Relaxed structures: C2/m SrBi2O4(100) on Pm-3m BaSnO3(110)

1 cell of SrBi2O4(100) on 1 of BaSnO3(110), with [010] along [001]; the film is strained by −3.4% and −4.9% in the plane and +3.4% along its normal. The learned potential PET-MAD placed the film on the substrate, for up to three pairs of terminations. DFT then relaxed up to 6 Å on each side of the interface, with the rest of the substrate held and the rest of the film rigid, and the same atoms of each slab alone.

The interface (7 Ba, 8 Bi, 37 O, 7 Sn and 4 Sr atoms), relaxed in r2SCAN+rVV10:
63
Lattice="4.1233 0 0 0 5.8312 0 0 0 51.84" pbc="T T F"
O 2.063 4.471 6.565
Ba 0.001 5.684 7.573
O 0.001 2.621 7.717
Sn 2.063 2.974 7.814
O 2.062 1.304 9.012
O 2.058 4.23 9.385
O 4.123 0.017 10.644
Sn 2.061 5.826 10.648
Ba 4.121 2.889 10.695
O 2.062 1.458 12.117
O 2.062 4.373 12.117
Ba 0 0 13.575
O 0 2.916 13.575
Sn 2.062 2.916 13.575
O 2.062 1.458 15.033
O 2.062 4.373 15.033
O 0 0 16.491
Sn 2.062 0 16.491
Ba 0 2.916 16.491
O 2.062 1.458 17.948
O 2.062 4.373 17.948
Ba 0 0 19.406
O 0 2.916 19.406
Sn 2.062 2.916 19.406
O 2.062 1.458 20.864
O 2.062 4.373 20.864
O 0 0.024 22.303
Ba 0 2.898 22.272
Sn 2.062 5.828 22.335
O 2.062 4.245 23.6
O 2.062 1.28 23.979
Sn 2.062 2.956 25.118
O 0 2.685 25.199
Ba 0 5.727 25.515
O 2.062 4.34 26.49
O 0.001 0.687 28.176
Bi 0 2.938 28.401
O 2.062 2.186 28.918
Bi 2.062 0.013 29.042
O 0 3.721 30.333
O 2.062 0.308 31.069
Sr 2.062 2.701 31.557
Sr 0 5.41 32.324
O 0.001 1.989 32.842
O 2.06 4.416 33.488
Bi 0.003 2.163 34.855
O 0 5.814 35.034
O 2.064 1.424 35.197
Bi 2.063 5.115 35.424
Bi 2.066 2.382 38.362
O 2.062 0.243 38.585
O 0.003 1.682 38.752
Bi 0.001 5.334 38.924
O 2.064 3.089 40.292
O 0.001 5.522 40.94
Sr 0.003 2.095 41.471
Sr 2.063 4.806 42.206
O 2.064 1.379 42.711
O 0 3.771 43.426
Bi 2.064 1.607 44.72
O 2.064 5.242 44.887
O 0.003 0.86 45.054
Bi 0.003 4.561 45.322

The strained slab of C2/m SrBi2O4(100) alone (8 Bi, 16 O and 4 Sr atoms), relaxed in r2SCAN+rVV10:
28
Lattice="4.1233 0 0 0 5.8312 0 0 0 30.24" pbc="T T F"
Bi 0.001 2.91 6.673
O 0.001 0.789 6.947
O 2.062 2.256 7.15
Bi 2.062 0.043 7.316
O 0 3.747 8.553
O 2.062 0.287 9.318
Sr 2.062 2.697 9.793
Sr 0 5.41 10.551
O 0.001 1.988 11.068
O 2.06 4.411 11.717
Bi 0.003 2.158 13.084
O 0 5.809 13.263
O 2.064 1.419 13.426
Bi 2.063 5.111 13.653
Bi 2.066 2.377 16.591
O 2.062 0.238 16.814
O 0.003 1.677 16.981
Bi 0.001 5.33 17.153
O 2.064 3.084 18.521
O 0.001 5.517 19.169
Sr 0.003 2.09 19.7
Sr 2.063 4.801 20.435
O 2.064 1.374 20.94
O 0 3.766 21.655
Bi 2.064 1.603 22.949
O 2.064 5.237 23.116
O 0.003 0.855 23.283
Bi 0.003 4.557 23.551
